Relaxed crystal structures

Al16Ge6O32(BO4)(AsO4) (Pm), no spin, relaxed in r2SCAN:
{"group": "Pm", "cell": {"a": 7.912, "b": 11.243, "c": 8.002, "beta": 90.64}, "sites": [["B", "1a", 0.2424, 0, 0.7401], ["Ge", "1a", 0.7516, 0, 0.2541], ["Ge", "1b", 0.2525, 0.5, 0.7489], ["As", "1b", 0.7513, 0.5, 0.2459], ["Ge", "2c", 0.2569, 0.2451, 0.2533], ["Ge", "2c", 0.7444, 0.2489, 0.7492], ["Al", "2c", 0.0213, 0.1169, -0.0124], ["Al", "2c", 0.0192, 0.3766, -0.0104], ["Al", "2c", 0.4893, 0.1235, 0.5101], ["Al", "2c", 0.501, 0.3679, 0.501], ["Al", "1a", 0.1275, 0, 0.3779], ["Al", "1a", 0.878, 0, 0.6448], ["Al", "1b", 0.135, 0.5, 0.357], ["Al", "1b", 0.8715, 0.5, 0.6402], ["Al", "2c", 0.3676, 0.2353, 0.8571], ["Al", "2c", 0.6223, 0.2437, 0.1393], ["O", "1a", 0.0804, 0, 0.1429], ["O", "1a", 0.9154, 0, 0.8688], ["O", "1b", 0.0746, 0.5, 0.1351], ["O", "1b", 0.9332, 0.5, 0.8603], ["O", "2c", 0.4282, 0.251, 0.6396], ["O", "2c", 0.5644, 0.2489, 0.3612], ["O", "1a", 0.1065, 0, 0.6154], ["O", "1a", 0.904, 0, 0.4114], ["O", "1b", 0.0976, 0.5, 0.5922], ["O", "1b", 0.9019, 0.5, 0.3956], ["O", "2c", 0.3981, 0.2302, 0.0925], ["O", "2c", 0.5961, 0.257, 0.9051], ["O", "1a", 0.4071, 0, 0.6477], ["O", "1a", 0.5636, 0, 0.3731], ["O", "1b", 0.4358, 0.5, 0.6292], ["O", "1b", 0.5711, 0.5, 0.3584], ["O", "2c", 0.0714, 0.2499, 0.1302], ["O", "2c", 0.936, 0.2509, 0.8614], ["O", "2c", 0.2268, 0.1094, 0.853], ["O", "2c", 0.2346, 0.3728, 0.875], ["O", "2c", 0.7687, 0.126, 0.131], ["O", "2c", 0.7621, 0.3773, 0.1286], ["O", "2c", 0.2677, 0.1256, 0.3884], ["O", "2c", 0.2771, 0.376, 0.3708], ["O", "2c", 0.7232, 0.1224, 0.6269], ["O", "2c", 0.7299, 0.3752, 0.6191]]}

Al17Ge6O36(AsO4) (Pm), no spin, relaxed in r2SCAN:
{"group": "Pm", "cell": {"a": 7.955, "b": 11.309, "c": 8.055, "beta": 90.37}, "sites": [["Al", "1a", 0.2461, 0, 0.7531], ["Ge", "1a", 0.7522, 0, 0.2446], ["Ge", "1b", 0.2471, 0.5, 0.7454], ["As", "1b", 0.7491, 0.5, 0.2491], ["Ge", "2c", 0.2539, 0.2485, 0.2546], ["Ge", "2c", 0.7449, 0.2488, 0.7502], ["Al", "2c", 0.0136, 0.1202, -0.0057], ["Al", "2c", 0.018, 0.3777, -0.0083], ["Al", "2c", 0.4982, 0.1242, 0.5041], ["Al", "2c", 0.4988, 0.3673, 0.5032], ["Al", "1a", 0.1249, 0, 0.3703], ["Al", "1a", 0.8767, 0, 0.6377], ["Al", "1b", 0.1325, 0.5, 0.3591], ["Al", "1b", 0.868, 0.5, 0.6442], ["Al", "2c", 0.3694, 0.2456, 0.8629], ["Al", "2c", 0.6238, 0.2467, 0.1409], ["O", "1a", 0.0726, 0, 0.1419], ["O", "1a", 0.9276, 0, 0.8631], ["O", "1b", 0.0745, 0.5, 0.1371], ["O", "1b", 0.9317, 0.5, 0.863], ["O", "2c", 0.4289, 0.2495, 0.6411], ["O", "2c", 0.5696, 0.2493, 0.3639], ["O", "1a", 0.0974, 0, 0.5975], ["O", "1a", 0.8985, 0, 0.4023], ["O", "1b", 0.0918, 0.5, 0.5925], ["O", "1b", 0.899, 0.5, 0.3968], ["O", "2c", 0.4008, 0.2528, 0.0981], ["O", "2c", 0.5966, 0.2541, 0.9058], ["O", "1a", 0.4316, 0, 0.6357], ["O", "1a", 0.5656, 0, 0.3613], ["O", "1b", 0.4324, 0.5, 0.6299], ["O", "1b", 0.5697, 0.5, 0.362], ["O", "2c", 0.0676, 0.2529, 0.136], ["O", "2c", 0.9326, 0.2526, 0.8659], ["O", "2c", 0.2255, 0.1263, 0.879], ["O", "2c", 0.2301, 0.3756, 0.8729], ["O", "2c", 0.7687, 0.1271, 0.1234], ["O", "2c", 0.7606, 0.3789, 0.1303], ["O", "2c", 0.2709, 0.1246, 0.3791], ["O", "2c", 0.2738, 0.376, 0.3779], ["O", "2c", 0.7295, 0.1245, 0.6246], ["O", "2c", 0.7276, 0.3758, 0.6237]]}
